Crystal record: GeTe5 (Cmcm)

GeTe5 was derived from TiTe5 (Cmcm; itself a constructed crystal) by replacing Ti by Cr, then replacing Cr by Ge.

How was it computed?
We optimised the atoms and lattice with plane-wave r2SCAN+rVV10 in our DFT code, keeping the symmetry. We then ran the hybrid HSE06 (our DFT code) on the result.

Computing times, on virtual CPUs of a shared AMD EPYC server
Method | k-points | One run
r2SCAN+rVV10 (our DFT code) | 8×8×2 | 80 s on 2 CPUs
r2SCAN (our DFT code) | 8×8×2 | 4 min on 6 CPUs
HSE06 (our DFT code) | 8×8×2 | 2.9 min on 12 CPUs
M06-SX (VASP) | 4×4×1 | not given
One run is the wall time to compute the 12-atom cell from scratch, at fixed geometry with those k-points, plus any analysis of its bands, orbitals and charges, which differs between methods.

An atom moved by 1.3 Å as the cell relaxed, so its bonds may not be those that it was built with. The cell's proportions changed by 33% as it relaxed. A machine-learned potential finds that this structure, once disturbed, distorts and gains at least 34 meV per atom. HSE06 tends to make a metal's bands too wide and its moments too large, so a GGA is often nearer to measurement. The density of states is a broadened average over interpolated bands, and can be 20% or more from the value at the Fermi level itself.

Where are the atoms?
data_GeTe5
_symmetry_space_group_name_H-M 'Cmcm'
_symmetry_Int_Tables_number 63
_cell_length_a 3.958
_cell_length_b 16.748
_cell_length_c 12.237
_cell_angle_alpha 90
_cell_angle_beta 90
_cell_angle_gamma 90
loop_
_atom_site_label
_atom_site_fract_x
_atom_site_fract_y
_atom_site_fract_z
Ge1 0 0.0966 0.75
Te1 0 0.2312 0.25
Te2 0 0.704 0.0669
Te3 0 0.4921 0.1269

What is known of its stability?
At 0 K, r2SCAN+rVV10 finds a vibration that is very soft or unstable. In r2SCAN+rVV10 it is unstable against its elements.

What does the calculation predict?
Property | Method and value
Formation energy (eV/atom) | r2SCAN+rVV10 gives 0.196
Volume per atom (Å³) | r2SCAN+rVV10 gives 33.80
Density of states within 0.4 eV of E_F (states/eV per atom) | r2SCAN+rVV10 gives 0.44, HSE06 gives 0.37

It has no band gap in r2SCAN+rVV10, and the states at the Fermi level are mainly Te p. It has none in HSE06 either. With 10×10×3 k-points in place of 8×8×2, r2SCAN+rVV10 gives a density of states within 0.4 eV of E_F of 0.48 states/eV per atom. BEEF-vdW in the program VASP has no result, as it relaxes the crystal to another structure.